Relaxed structures from a DFT study of interstitial H in amorphous In-Ga-Zn oxide (In:Ga:Zn = 2:1:3)

They can include metastable forms and reference structures, such as a clean host or a free molecule. Learned potentials proposed many of the starting structures, and made any amorphous part.

A periodic cell (Ga12HIn24O90Zn36, charge +1), relaxed in r2SCAN:
163
Lattice="12.6884 0 0 0 12.6884 0 0 0 12.6884" pbc="T T T"
O 4.386 5.495 0.033
Ga 6.191 5.993 0.077
Zn 8.838 10.308 0.144
O 1.434 1.816 0.28
Ga 1.21 3.631 0.545
O 12.208 12.244 0.538
In 6.07 2.419 0.565
O 6.968 0.315 0.687
O 12.053 9.613 0.676
O 4.159 11.969 0.709
O 12.075 3.822 0.756
O 2.173 9.479 0.757
O 5.615 7.827 0.922
Zn 8.362 4.191 0.964
Zn 11.089 5.477 1.018
O 8.834 8.425 1.013
In 0.633 7.998 1.367
Zn 3.888 8.424 1.466
O 9.511 11.578 1.499
In 8.829 0.971 1.551
Ga 3.487 5.489 1.637
In 5.993 11.299 1.639
O 4.402 2.476 1.735
O 7.214 5.874 1.678
O 10.879 1.492 1.776
Ga 11.289 11.082 1.761
In 0.454 0.857 1.959
O 2.201 4.245 1.971
O 2.589 7.076 2.016
Zn 2.906 10.928 1.968
Zn 3.828 0.736 2.061
O 7.469 2.645 2.119
O 11.692 6.884 2.127
Zn 7.147 8.386 2.054
O 9.769 4.481 2.211
Zn 10.201 8.195 2.342
O 4.392 9.863 2.668
O 2.241 12.584 2.795
O 7.245 10.175 2.871
In 11.134 3.153 2.983
O 4.641 5.231 3.107
O 10.703 9.893 3.178
Ga 6.365 5.851 3.311
O 12.263 11.985 3.255
O 5.353 12.65 3.278
Zn 6.63 1.484 3.447
O 0.363 2.445 3.386
Zn 4.249 3.318 3.465
O 0.642 8.341 3.591
O 8.281 0.438 3.653
Zn 1.423 4.061 3.742
Zn 9.252 5.325 3.826
In 8.914 11.068 3.766
O 6.567 7.639 3.943
Zn 2.281 7.257 4.04
O 9.753 7.229 4.056
Zn 5.091 8.94 4.254
In 12.641 10.166 4.321
In 11.902 6.813 4.394
O 11.103 4.8 4.471
O 7.507 5.178 4.616
O 1.129 5.766 4.562
Zn 11.65 0.535 4.74
O 5.622 2.562 4.693
O 2.733 2.986 4.841
Zn 2.2 12.449 4.805
O 10.573 2.207 4.938
O 1.852 10.579 5.111
O 3.717 7.719 5.231
In 8.223 7.828 5.313
In 5.387 12.011 5.258
Zn 8.928 1.071 5.437
O 10.128 12.139 5.351
O 8.43 9.871 5.598
Zn 6.905 3.712 5.675
O 0.642 0.66 5.809
O 5.049 10.073 5.835
Ga 11.143 3.673 5.933
O 11.512 9.373 5.876
O 3.692 0.318 5.988
Ga 1.373 2.356 6.027
In 4.285 2.464 6.327
In 3.056 9.622 6.519
Zn 10.158 10.579 6.488
O 7.96 2.327 6.609
O 0.173 3.623 6.594
Zn 0.913 5.633 6.56
O 12.015 6.779 6.589
O 6.962 12.282 6.577
O 5.254 4.359 6.759
In 4.228 6.486 6.863
O 8.666 7.229 7.213
Zn 7.534 10.566 7.235
O 10.231 4.406 7.319
O 1.511 8.24 7.3
Ga 12.525 8.932 7.327
O 2.574 5.387 7.406
O 2.515 2.273 7.502
Zn 12.575 12.617 7.561
Zn 6.894 1.046 7.871
O 0.146 10.703 7.907
O 11.111 1.136 8.028
Zn 8.746 3.45 8.009
In 10.525 6.402 8.017
O 3.938 8.32 8.112
O 5.068 1.594 8.153
O 9.371 11.027 8.21
In 3.237 0.347 8.304
O 3.263 10.938 8.287
O 5.752 6.383 8.361
Ga 5.636 4.566 8.589
Zn 9.608 0.227 8.73
Zn 2.345 3.924 8.652
O 11.386 8.398 8.816
H 10.654 9.034 8.758
O 7.078 9.463 8.898
In 7.45 7.323 8.969
Ga 2.318 7.894 8.963
O 1.185 0.129 9.057
O 7.201 3.858 9.108
In 11.723 2.784 9.199
In 4.95 9.966 9.203
O 7.994 0.903 9.488
Ga 1.06 10.973 9.556
O 0.972 3.13 9.743
O 4.184 4.103 9.678
O 11.891 5.384 9.702
O 9.785 3.311 9.786
O 9.224 6.543 9.754
Zn 8.863 10.267 9.899
Zn 4.787 2.252 10.033
O 2.167 6.404 9.987
O 1.388 9.102 10.064
O 5.382 11.741 10.242
O 3.32 1.092 10.426
Zn 10.197 5.007 10.606
O 12.177 10.911 10.717
In 7.955 2.803 10.784
Ga 0.588 5.853 10.843
In 1.287 1.351 10.873
O 4.363 8.9 10.899
O 11.791 1.43 11.033
Zn 3.408 5.272 11.074
In 11.865 8.89 11.08
O 9.747 9.073 11.149
O 2.108 11.397 11.242
O 9.151 11.729 11.244
O 6.138 1.749 11.278
O 6.902 7.127 11.332
In 7.077 12.409 11.272
Zn 11.025 12.349 11.422
Zn 2.72 9.486 11.544
Zn 3.922 12.222 11.489
O 1.67 4.795 11.918
In 8.918 7.316 11.886
Zn 5.953 8.839 11.937
O 12.654 7.204 12.003
O 6.898 4.221 12.274
O 9.711 5.495 12.369
O 9.079 2.338 12.505
O 6.895 10.428 12.456
Zn 0.709 10.941 12.507
Zn 11.029 2.358 12.596

A periodic cell (Ga12HIn24O90Zn36, charge +1), relaxed in HSE06:
163
Lattice="12.6884 0 0 0 12.6884 0 0 0 12.6884" pbc="T T T"
O 4.386 5.492 0.036
Ga 6.189 5.984 0.078
Zn 8.829 10.289 0.16
O 1.427 1.83 0.278
Ga 1.204 3.646 0.532
In 6.081 2.417 0.558
O 12.233 12.244 0.569
O 6.975 0.307 0.684
O 12.043 9.619 0.716
O 4.18 11.96 0.717
O 12.077 3.825 0.762
O 2.165 9.486 0.763
O 5.611 7.817 0.922
Zn 8.36 4.183 0.964
Zn 11.077 5.475 1.022
O 8.84 8.399 1.005
In 0.631 8.011 1.378
In 8.827 0.968 1.545
Zn 3.888 8.419 1.471
O 9.532 11.59 1.464
Ga 3.49 5.495 1.637
In 6.008 11.296 1.636
O 4.438 2.456 1.749
O 7.207 5.862 1.673
O 10.865 1.491 1.791
Ga 11.295 11.092 1.783
In 0.473 0.858 1.965
O 2.206 4.248 1.951
O 2.586 7.077 2.017
Zn 7.149 8.384 2.041
Zn 2.934 10.923 1.973
Zn 3.855 0.717 2.075
O 7.473 2.626 2.103
O 11.699 6.887 2.122
O 9.771 4.469 2.205
Zn 10.218 8.214 2.336
O 4.406 9.847 2.669
O 7.279 10.183 2.833
O 2.248 12.582 2.792
In 11.131 3.148 2.986
O 4.646 5.236 3.099
O 10.686 9.915 3.193
Ga 6.37 5.853 3.306
O 12.28 11.979 3.269
O 5.369 12.622 3.294
Zn 6.623 1.474 3.435
O 0.357 2.442 3.366
Zn 4.265 3.325 3.467
O 8.287 0.441 3.642
O 0.631 8.344 3.593
Zn 1.43 4.056 3.725
Zn 9.254 5.33 3.816
In 8.909 11.083 3.762
O 6.585 7.637 3.94
O 9.763 7.232 4.049
Zn 2.277 7.253 4.045
Zn 5.085 8.916 4.261
In 12.646 10.162 4.324
O 11.108 4.802 4.447
In 11.907 6.801 4.379
O 7.503 5.155 4.591
O 1.126 5.763 4.551
Zn 11.646 0.541 4.737
O 5.614 2.546 4.698
O 2.727 2.985 4.841
Zn 2.187 12.44 4.807
O 10.583 2.227 4.943
O 1.843 10.573 5.132
O 3.717 7.695 5.248
In 8.242 7.849 5.288
In 5.369 12.01 5.277
O 10.117 12.153 5.343
Zn 8.941 1.098 5.419
O 8.42 9.882 5.576
Zn 6.886 3.711 5.671
O 0.634 0.668 5.814
O 5.031 10.073 5.811
Ga 11.138 3.708 5.93
O 11.535 9.415 5.893
O 3.684 0.328 5.978
Ga 1.368 2.36 6.023
In 4.273 2.456 6.324
Zn 0.903 5.631 6.549
In 3.068 9.628 6.527
Zn 10.143 10.588 6.466
O 7.96 2.332 6.606
O 0.172 3.634 6.555
O 12.01 6.797 6.564
O 6.921 12.264 6.604
O 5.232 4.342 6.763
In 4.2 6.484 6.891
O 8.657 7.258 7.184
Zn 7.533 10.554 7.231
O 10.181 4.472 7.262
O 1.519 8.262 7.31
Ga 12.541 8.959 7.337
O 2.55 5.398 7.437
O 2.505 2.266 7.497
Zn 12.599 12.608 7.561
Zn 6.89 1.059 7.865
O 0.158 10.712 7.942
Zn 8.753 3.468 8
In 10.523 6.441 7.994
O 11.085 1.052 8.066
O 5.053 1.592 8.146
O 3.945 8.328 8.117
O 9.361 10.961 8.211
In 3.235 0.351 8.309
O 5.751 6.362 8.345
O 3.333 10.962 8.253
Ga 5.627 4.547 8.586
Zn 2.315 3.902 8.654
H 10.669 9.1 8.722
Zn 9.573 0.14 8.77
O 11.372 8.44 8.799
In 7.442 7.313 8.926
O 7.058 9.439 8.9
Ga 2.327 7.92 8.967
O 1.192 0.129 9.08
O 7.197 3.847 9.106
In 4.955 9.981 9.215
In 11.687 2.621 9.274
O 7.988 0.918 9.49
Ga 1.03 10.985 9.599
O 0.915 3.094 9.733
O 4.176 4.091 9.675
O 11.911 5.546 9.698
O 9.201 6.557 9.719
O 9.809 3.334 9.775
Zn 8.823 10.216 9.908
Zn 4.794 2.24 10.035
O 2.201 6.453 10.018
O 1.391 9.121 10.061
O 5.404 11.737 10.266
O 3.321 1.087 10.428
Zn 10.246 5.05 10.56
In 7.965 2.807 10.775
Ga 0.61 5.916 10.844
O 12.168 10.889 10.757
In 1.306 1.35 10.892
O 4.365 8.937 10.905
O 11.797 1.386 11.081
Zn 3.411 5.271 11.073
In 11.843 8.879 11.077
O 9.745 9.048 11.159
O 9.139 11.72 11.199
O 6.152 1.755 11.284
O 6.899 7.111 11.341
O 2.098 11.403 11.259
In 7.086 12.416 11.281
Zn 2.707 9.481 11.544
Zn 3.926 12.21 11.491
Zn 11.015 12.313 11.483
O 1.652 4.787 11.884
In 8.901 7.298 11.876
Zn 5.955 8.826 11.939
O 0.012 7.259 12.02
O 6.901 4.213 12.275
O 9.738 5.505 12.335
O 9.079 2.321 12.485
O 6.899 10.419 12.459
Zn 0.709 10.918 12.538
Zn 11.027 2.358 12.626

A periodic cell (Ga12HIn24O90Zn36, charge -1), relaxed in r2SCAN:
163
Lattice="12.6884 0 0 0 12.6884 0 0 0 12.6884" pbc="T T T"
O 4.363 5.511 0.024
Ga 6.179 5.983 0.057
Zn 8.893 10.322 0.131
O 1.421 1.825 0.279
O 12.212 12.246 0.542
In 6.062 2.368 0.561
Ga 1.189 3.625 0.59
O 6.987 0.29 0.664
O 2.167 9.453 0.745
O 4.149 11.994 0.697
O 12.056 3.85 0.764
O 12.076 9.655 0.81
O 5.589 7.831 0.923
Zn 8.331 4.173 0.963
Zn 11.039 5.475 1.072
O 8.814 8.448 1.052
In 0.573 8.004 1.395
Zn 3.863 8.427 1.458
O 9.514 11.575 1.527
In 8.831 0.949 1.557
Ga 3.459 5.505 1.627
O 7.183 5.801 1.645
In 5.977 11.318 1.627
O 4.393 2.479 1.725
O 10.878 1.502 1.784
Ga 11.286 11.085 1.811
Zn 2.879 10.932 1.918
In 0.432 0.858 1.957
O 2.202 4.238 1.991
O 2.545 7.08 2.005
Zn 7.113 8.461 2.036
Zn 3.806 0.745 2.063
O 7.454 2.614 2.118
O 9.732 4.442 2.241
O 11.614 6.894 2.174
Zn 10.122 8.207 2.442
O 4.375 9.893 2.638
O 2.224 12.585 2.784
O 7.211 10.239 2.895
In 11.105 3.135 3.036
O 4.608 5.237 3.095
Ga 6.326 5.877 3.264
O 10.655 9.91 3.253
O 12.245 11.997 3.288
O 5.342 12.686 3.273
O 0.361 2.461 3.369
Zn 6.646 1.489 3.48
Zn 4.255 3.322 3.457
O 0.571 8.345 3.612
O 8.3 0.449 3.685
Zn 1.418 4.066 3.76
Zn 9.209 5.358 3.814
O 6.509 7.676 3.784
In 8.877 11.051 3.837
Zn 2.219 7.281 4.029
O 9.641 7.247 4.141
Zn 5.021 8.926 4.248
In 12.58 10.155 4.38
O 11.03 4.79 4.5
O 1.088 5.774 4.524
In 11.825 6.821 4.451
O 7.455 5.21 4.593
O 5.636 2.594 4.702
Zn 11.641 0.507 4.796
O 2.757 2.993 4.833
Zn 2.181 12.456 4.798
O 10.61 2.203 5.001
O 1.789 10.611 5.113
O 3.607 7.81 5.192
In 5.364 12.017 5.246
In 7.983 7.717 5.414
O 10.114 12.11 5.414
Zn 8.946 1.071 5.471
O 8.373 9.792 5.642
Zn 6.912 3.754 5.705
O 0.648 0.679 5.835
O 4.957 10.108 5.807
O 11.49 9.33 5.945
O 3.674 0.344 5.981
Ga 1.407 2.361 6.028
Ga 11.193 3.708 5.975
H 6.137 7.272 6.238
In 4.316 2.487 6.343
O 0.252 3.669 6.548
Zn 1.024 5.731 6.526
In 2.975 9.598 6.494
Zn 10.085 10.489 6.52
O 7.98 2.35 6.622
O 11.982 6.607 6.565
O 6.959 12.275 6.551
O 5.32 4.344 6.834
In 4.482 6.612 6.831
O 8.668 7.028 7.241
O 1.408 8.24 7.255
Zn 7.463 10.534 7.266
O 2.705 5.556 7.383
O 2.547 2.325 7.504
O 10.402 4.293 7.512
Ga 12.443 8.996 7.476
Zn 12.553 12.675 7.616
Zn 6.898 1.03 7.858
O 0.146 10.766 7.934
Zn 8.757 3.468 8.044
O 11.121 1.224 8.051
In 10.562 6.469 8.097
O 3.868 8.328 8.083
O 5.066 1.547 8.156
O 9.331 11.108 8.205
In 3.216 0.358 8.292
O 3.158 10.942 8.318
Zn 2.369 4.044 8.59
Zn 9.618 0.313 8.717
Ga 5.611 4.552 8.678
O 5.623 6.357 8.719
O 6.894 9.361 8.722
O 11.42 8.298 8.844
In 7.417 7.302 8.944
Ga 2.262 7.765 8.856
O 1.184 0.17 9.078
In 11.696 2.984 9.141
O 7.18 3.789 9.114
In 4.887 9.919 9.182
O 7.974 0.875 9.49
Ga 1.145 10.982 9.541
O 0.986 3.204 9.666
O 4.14 4.029 9.711
O 11.831 5.298 9.827
O 9.194 6.573 9.827
O 9.734 3.289 9.863
Zn 9.491 10.322 9.877
Zn 4.779 2.199 10.041
O 2.099 6.322 9.959
O 1.413 9.046 10
O 5.369 11.693 10.235
O 3.294 1.07 10.441
Zn 10.076 4.998 10.666
O 12.189 10.876 10.7
In 1.27 1.46 10.833
In 7.918 2.754 10.804
In 11.95 8.778 10.83
Ga 0.56 5.8 10.903
O 4.363 8.881 10.914
O 11.805 1.505 11.031
Zn 3.395 5.248 11.068
O 2.109 11.32 11.242
In 7.108 12.322 11.229
O 6.121 1.675 11.28
O 9.86 9.105 11.265
O 9.246 11.771 11.262
O 6.915 7.133 11.385
Zn 2.689 9.401 11.524
Zn 3.901 12.181 11.468
Zn 11.114 12.4 11.459
In 8.925 7.364 11.911
Zn 5.957 8.838 11.934
O 1.674 4.768 11.954
O 12.672 7.212 12.021
O 6.851 4.175 12.25
O 9.654 5.518 12.434
O 9.063 2.343 12.537
O 6.927 10.416 12.458
Zn 0.655 10.874 12.485
Zn 11.011 2.391 12.595

A periodic cell (Ga12HIn24O90Zn36, charge -1), relaxed in HSE06:
163
Lattice="12.6884 0 0 0 12.6884 0 0 0 12.6884" pbc="T T T"
O 4.363 5.519 0.026
Ga 6.181 5.979 0.064
Zn 8.884 10.322 0.151
O 1.409 1.833 0.271
In 6.072 2.365 0.562
Ga 1.186 3.631 0.582
O 12.226 12.246 0.564
O 6.992 0.285 0.667
O 2.161 9.449 0.741
O 4.166 11.984 0.703
O 12.059 3.857 0.76
O 5.588 7.826 0.928
O 12.079 9.661 0.87
Zn 8.328 4.17 0.966
O 8.823 8.443 1.045
Zn 11.028 5.474 1.063
In 0.574 8.009 1.401
Zn 3.862 8.422 1.459
O 9.531 11.59 1.52
In 8.831 0.951 1.554
Ga 3.463 5.508 1.627
O 7.177 5.797 1.65
In 5.987 11.315 1.629
O 4.424 2.457 1.743
O 10.868 1.504 1.79
Ga 11.29 11.1 1.838
Zn 2.901 10.925 1.915
In 0.444 0.858 1.955
O 2.213 4.236 1.972
O 2.541 7.077 2.002
Zn 7.118 8.46 2.03
Zn 3.826 0.724 2.074
O 7.458 2.599 2.11
O 9.74 4.433 2.233
O 11.625 6.892 2.162
Zn 10.147 8.227 2.43
O 4.384 9.879 2.635
O 2.224 12.58 2.776
O 7.237 10.246 2.87
In 11.103 3.13 3.034
O 4.614 5.241 3.088
O 0.355 2.46 3.342
Ga 6.33 5.879 3.268
O 10.64 9.93 3.273
O 12.26 11.992 3.303
O 5.352 12.659 3.289
Zn 6.637 1.477 3.468
Zn 4.272 3.329 3.461
O 0.553 8.34 3.615
O 8.303 0.451 3.678
Zn 1.432 4.053 3.743
Zn 9.209 5.357 3.803
O 6.528 7.675 3.793
In 8.871 11.066 3.838
Zn 2.21 7.281 4.027
O 9.655 7.244 4.123
Zn 5.015 8.911 4.252
In 11.832 6.794 4.427
In 12.575 10.142 4.383
O 11.026 4.78 4.489
O 1.087 5.765 4.503
O 7.456 5.189 4.577
O 5.632 2.575 4.709
Zn 11.639 0.509 4.793
O 2.757 2.985 4.832
Zn 2.162 12.442 4.797
O 10.621 2.215 4.998
O 1.769 10.603 5.136
O 3.593 7.81 5.199
In 5.342 12.017 5.263
In 8.014 7.739 5.384
O 10.104 12.126 5.41
Zn 8.955 1.095 5.452
O 8.37 9.803 5.631
Zn 6.894 3.751 5.705
O 0.641 0.686 5.842
O 4.943 10.11 5.785
O 3.662 0.349 5.97
Ga 1.415 2.357 6.027
Ga 11.2 3.719 5.975
O 11.5 9.37 5.967
H 6.116 7.226 6.218
In 4.311 2.471 6.341
O 0.264 3.675 6.507
Zn 1.022 5.712 6.502
O 11.974 6.597 6.534
In 2.985 9.602 6.496
Zn 10.077 10.511 6.514
O 7.984 2.352 6.623
O 6.921 12.27 6.566
O 5.306 4.317 6.84
In 4.466 6.621 6.843
O 8.673 7.05 7.205
O 1.408 8.267 7.261
Zn 7.461 10.537 7.262
O 2.697 5.567 7.39
O 2.549 2.315 7.5
O 10.404 4.299 7.51
Ga 12.454 9.03 7.486
Zn 12.569 0.012 7.633
Zn 6.891 1.036 7.862
O 0.125 10.787 7.979
O 11.12 1.227 8.088
Zn 8.762 3.459 8.051
In 10.561 6.481 8.061
O 3.864 8.328 8.091
O 5.051 1.538 8.155
O 9.323 11.102 8.212
In 3.218 0.354 8.3
O 3.228 10.957 8.278
Zn 2.375 4.031 8.585
Zn 9.609 0.301 8.729
Ga 5.611 4.543 8.672
O 5.645 6.345 8.703
O 6.876 9.35 8.704
O 11.437 8.281 8.829
In 7.419 7.308 8.893
Ga 2.256 7.778 8.854
O 1.199 0.163 9.099
O 7.172 3.772 9.118
In 11.677 2.97 9.185
In 4.89 9.927 9.185
O 7.97 0.882 9.498
O 0.969 3.184 9.646
Ga 1.097 10.993 9.591
O 4.143 4.03 9.711
O 11.838 5.307 9.836
O 9.181 6.598 9.787
O 9.727 3.308 9.876
Zn 9.485 10.329 9.894
Zn 4.778 2.192 10.045
O 2.101 6.348 9.97
O 1.403 9.059 9.994
O 5.385 11.685 10.257
O 3.288 1.069 10.445
Zn 10.07 5.038 10.639
O 12.173 10.854 10.74
In 1.272 1.473 10.834
In 7.915 2.753 10.808
In 11.941 8.758 10.806
Ga 0.564 5.816 10.903
O 4.366 8.909 10.915
O 11.808 1.498 11.046
Zn 3.393 5.253 11.067
In 7.107 12.326 11.245
O 6.125 1.678 11.291
O 9.87 9.086 11.255
O 2.098 11.314 11.255
O 9.239 11.772 11.263
O 6.916 7.125 11.401
Zn 2.679 9.396 11.514
Zn 3.898 12.175 11.468
Zn 11.114 12.395 11.501
O 1.666 4.76 11.935
In 8.91 7.373 11.9
Zn 5.956 8.829 11.938
O 0.001 7.237 12.014
O 6.848 4.167 12.261
O 9.656 5.544 12.416
O 9.059 2.334 12.531
O 6.926 10.414 12.466
Zn 0.648 10.851 12.514
Zn 11.008 2.396 12.608

A periodic cell (Ga12HIn24O90Zn36, charge -1), relaxed in r2SCAN:
163
Lattice="12.6884 0 0 0 12.6884 0 0 0 12.6884" pbc="T T T"
O 4.363 5.506 0.057
Ga 6.176 5.993 0.111
Zn 8.894 10.228 0.144
O 1.455 1.818 0.294
O 12.249 12.236 0.531
O 6.983 0.319 0.643
In 6.052 2.392 0.575
Ga 1.199 3.625 0.553
O 2.217 9.444 0.654
O 4.161 11.977 0.667
O 12.068 3.817 0.751
O 5.639 7.891 0.804
O 12.118 9.65 0.84
Zn 8.35 4.185 0.973
Zn 11.071 5.445 1.072
O 8.81 8.369 1.061
In 0.621 7.995 1.348
Zn 3.898 8.425 1.312
O 9.546 11.569 1.389
In 8.835 0.941 1.52
In 6.004 11.284 1.558
O 4.366 2.488 1.72
Ga 3.456 5.496 1.656
O 7.165 5.872 1.724
O 10.88 1.479 1.777
Ga 11.3 11.089 1.786
Zn 2.884 10.918 1.871
Zn 3.797 0.734 2
In 0.435 0.851 1.954
O 2.171 4.254 1.983
O 2.587 7.105 2.008
Zn 7.104 8.387 2.033
O 7.463 2.641 2.119
O 11.672 6.872 2.144
O 9.745 4.44 2.245
Zn 10.189 8.198 2.374
O 4.365 9.858 2.586
O 7.218 10.183 2.848
O 2.228 12.562 2.761
In 11.079 3.095 3.049
O 4.601 5.22 3.136
O 10.621 9.911 3.219
O 5.359 12.685 3.176
Ga 6.319 5.86 3.346
O 12.237 11.982 3.286
Zn 6.671 1.493 3.433
O 0.339 2.43 3.397
Zn 4.24 3.29 3.461
O 8.311 0.424 3.617
O 0.577 8.335 3.613
Zn 1.392 4.044 3.748
Zn 9.205 5.326 3.829
In 8.855 11.04 3.822
Zn 2.22 7.274 4.022
O 6.517 7.648 3.97
O 9.701 7.223 4.081
Zn 4.965 8.86 4.118
In 11.859 6.772 4.399
In 12.528 10.132 4.375
O 11.028 4.757 4.504
O 1.106 5.754 4.534
O 7.465 5.182 4.634
O 5.612 2.515 4.703
Zn 11.593 0.483 4.793
O 2.721 2.963 4.818
Zn 2.129 12.43 4.767
O 10.539 2.166 4.999
O 1.774 10.569 5.077
O 3.67 7.742 5.187
In 5.368 12.213 5.172
In 8.188 7.808 5.386
O 10.082 12.084 5.393
Zn 8.853 0.996 5.505
O 8.301 9.864 5.642
O 4.837 10.196 5.625
Zn 6.888 3.711 5.69
O 0.601 0.629 5.833
O 3.629 0.33 5.946
Ga 1.354 2.315 6.003
Ga 11.121 3.654 5.979
O 11.424 9.362 5.96
In 4.248 2.503 6.33
O 7.041 12.472 6.342
H 5.436 9.989 6.393
O 0.187 3.607 6.531
Zn 0.89 5.63 6.543
O 11.94 6.645 6.529
O 7.976 2.405 6.631
In 2.818 9.655 6.593
Zn 10.039 10.536 6.583
O 5.236 4.372 6.743
In 4.196 6.515 6.832
O 8.617 7.07 7.244
O 1.379 8.205 7.305
Zn 7.358 10.711 7.273
O 2.562 5.371 7.363
O 2.491 2.277 7.486
O 10.371 4.303 7.5
Ga 12.395 8.957 7.469
Zn 12.483 12.625 7.637
Zn 6.899 1.084 7.827
O 0.169 10.723 7.914
O 3.861 8.334 7.989
O 11.021 1.094 8.147
O 5.05 1.584 8.111
Zn 8.754 3.458 8.078
In 10.565 6.433 8.096
O 9.131 11.05 8.196
In 3.193 0.36 8.296
O 3.121 10.956 8.322
O 5.684 6.41 8.369
Zn 2.307 3.941 8.642
Ga 5.601 4.592 8.579
O 11.404 8.265 8.849
Ga 2.304 7.868 8.932
Zn 9.578 0.143 9.024
In 5.215 10.032 9.016
O 1.151 0.166 9.069
O 7.195 3.975 9.132
In 7.457 7.185 9.055
In 11.675 2.829 9.197
O 7.904 1.009 9.472
Ga 1.178 10.985 9.525
O 0.955 3.122 9.716
O 4.161 4.092 9.663
O 7.243 9.148 9.713
O 11.9 5.299 9.793
O 9.274 6.502 9.83
O 9.74 3.293 9.881
Zn 8.967 10.097 9.883
Zn 4.784 2.236 10.005
O 2.168 6.375 9.969
O 1.443 9.096 10.041
O 5.41 11.791 10.222
O 3.301 1.107 10.402
Zn 10.2 4.973 10.693
O 4.467 8.987 10.719
O 12.259 10.877 10.722
In 7.89 2.839 10.811
In 11.905 8.819 10.814
In 1.273 1.368 10.874
Ga 0.596 5.85 10.876
O 9.263 11.861 10.961
O 11.803 1.457 11.059
Zn 3.416 5.257 11.079
O 2.136 11.405 11.24
In 7.13 12.401 11.217
O 6.093 1.759 11.287
O 9.856 9.12 11.332
O 6.946 6.951 11.378
Zn 2.854 9.523 11.445
Zn 3.949 12.213 11.43
Zn 11.12 12.323 11.441
Zn 6.133 8.838 11.67
O 1.686 4.787 11.935
In 8.948 7.324 11.895
O 12.676 7.241 11.992
O 6.862 4.192 12.325
O 9.685 5.485 12.441
O 6.977 10.45 12.434
O 9.059 2.343 12.525
Zn 0.702 10.856 12.478
Zn 11.004 2.368 12.592

A periodic cell (Ga12HIn24O90Zn36, charge -1), relaxed in HSE06:
163
Lattice="12.6884 0 0 0 12.6884 0 0 0 12.6884" pbc="T T T"
O 4.372 5.5 0.061
Ga 6.183 5.987 0.109
Zn 8.893 10.199 0.169
O 1.456 1.829 0.305
O 6.993 0.314 0.641
In 6.071 2.394 0.568
Ga 1.201 3.634 0.554
O 12.288 12.237 0.56
O 2.229 9.437 0.651
O 4.189 11.956 0.681
O 12.077 3.821 0.767
O 5.639 7.884 0.791
O 12.138 9.66 0.907
Zn 8.358 4.181 0.961
O 8.826 8.34 1.044
Zn 11.06 5.449 1.058
Zn 3.904 8.415 1.323
O 9.587 11.59 1.329
In 0.629 7.999 1.35
In 8.837 0.937 1.513
In 6.029 11.279 1.554
O 4.412 2.453 1.74
Ga 3.464 5.496 1.654
O 7.162 5.867 1.719
O 10.869 1.477 1.793
Ga 11.312 11.11 1.807
Zn 2.918 10.9 1.882
Zn 3.828 0.704 2.018
In 0.457 0.848 1.967
O 2.196 4.239 1.978
O 2.583 7.095 2.004
Zn 7.112 8.378 2.01
O 7.475 2.619 2.105
O 11.684 6.876 2.131
O 9.75 4.437 2.231
Zn 10.21 8.219 2.362
O 4.38 9.828 2.604
O 7.268 10.185 2.8
O 2.238 12.55 2.764
In 11.076 3.095 3.044
O 4.614 5.218 3.122
O 10.601 9.939 3.228
O 5.374 12.646 3.199
Ga 6.327 5.86 3.341
O 12.25 11.981 3.309
Zn 6.657 1.478 3.416
O 0.331 2.426 3.38
Zn 4.244 3.296 3.461
O 8.313 0.42 3.6
O 0.572 8.332 3.619
Zn 1.397 4.034 3.736
Zn 9.21 5.333 3.816
In 8.846 11.056 3.833
Zn 2.218 7.258 4.025
O 6.537 7.648 3.961
O 9.709 7.23 4.07
Zn 4.953 8.829 4.147
In 11.867 6.758 4.373
In 12.525 10.122 4.372
O 11.046 4.76 4.464
O 1.101 5.742 4.527
O 7.465 5.153 4.608
O 5.594 2.494 4.704
Zn 11.583 0.503 4.793
O 2.705 2.959 4.833
Zn 2.103 12.426 4.775
O 10.536 2.194 4.995
O 1.752 10.567 5.112
O 3.694 7.67 5.175
In 5.34 12.2 5.191
In 8.202 7.848 5.349
O 10.069 12.111 5.393
Zn 8.846 1.018 5.487
O 8.286 9.89 5.616
O 4.801 10.188 5.638
Zn 6.861 3.705 5.681
O 0.588 0.648 5.846
O 3.613 0.329 5.947
Ga 1.334 2.332 6.019
Ga 11.097 3.695 5.971
O 11.429 9.415 5.972
In 4.231 2.485 6.328
O 7.01 12.479 6.33
H 5.375 9.986 6.417
O 0.155 3.616 6.533
Zn 0.868 5.625 6.536
O 11.931 6.674 6.495
O 7.96 2.402 6.624
In 2.794 9.695 6.643
Zn 10.014 10.558 6.571
O 5.209 4.346 6.751
In 4.166 6.51 6.852
O 8.59 7.165 7.219
O 1.369 8.23 7.31
Zn 7.332 10.721 7.268
O 10.237 4.433 7.376
O 2.53 5.386 7.394
O 2.479 2.279 7.49
Ga 12.392 8.985 7.47
Zn 12.503 12.629 7.647
Zn 6.887 1.095 7.822
In 10.526 6.479 8.033
O 3.838 8.328 7.976
O 0.167 10.734 7.95
O 5.026 1.571 8.107
Zn 8.748 3.475 8.059
O 11.02 1.066 8.182
O 9.11 11.032 8.193
In 3.177 0.376 8.316
O 5.695 6.391 8.34
O 3.097 10.985 8.34
Ga 5.595 4.58 8.576
Zn 2.293 3.929 8.657
O 11.393 8.274 8.828
Ga 2.295 7.869 8.927
Zn 9.553 0.111 9.027
In 7.442 7.208 9.026
In 5.255 10.062 9.015
O 1.147 0.176 9.104
O 7.177 3.938 9.13
In 11.681 2.705 9.306
O 7.9 1.015 9.47
Ga 1.183 10.992 9.549
O 0.945 3.087 9.745
O 4.161 4.084 9.667
O 9.762 3.308 9.84
O 11.932 5.34 9.784
O 9.253 6.511 9.777
O 7.259 9.123 9.763
Zn 8.967 10.083 9.889
Zn 4.798 2.225 10.011
O 2.183 6.4 9.993
O 1.443 9.099 10.035
O 5.439 11.798 10.248
O 3.31 1.101 10.415
Zn 10.227 5.01 10.629
O 4.48 9.027 10.7
In 7.909 2.833 10.798
In 11.905 8.806 10.782
O 12.268 10.853 10.759
In 1.299 1.349 10.913
Ga 0.606 5.876 10.881
O 9.265 11.862 10.94
O 11.817 1.423 11.11
Zn 3.417 5.257 11.083
In 7.148 12.403 11.229
O 6.115 1.766 11.294
O 9.876 9.098 11.33
O 2.141 11.405 11.254
O 6.952 6.932 11.379
Zn 2.853 9.513 11.431
Zn 3.965 12.197 11.437
Zn 11.117 12.285 11.488
Zn 6.14 8.834 11.657
O 1.681 4.796 11.938
In 8.942 7.317 11.863
O 0.009 7.277 11.989
O 6.874 4.182 12.324
O 9.71 5.496 12.394
O 6.989 10.448 12.441
O 9.067 2.333 12.504
Zn 0.708 10.832 12.499
Zn 11.012 2.365 12.629
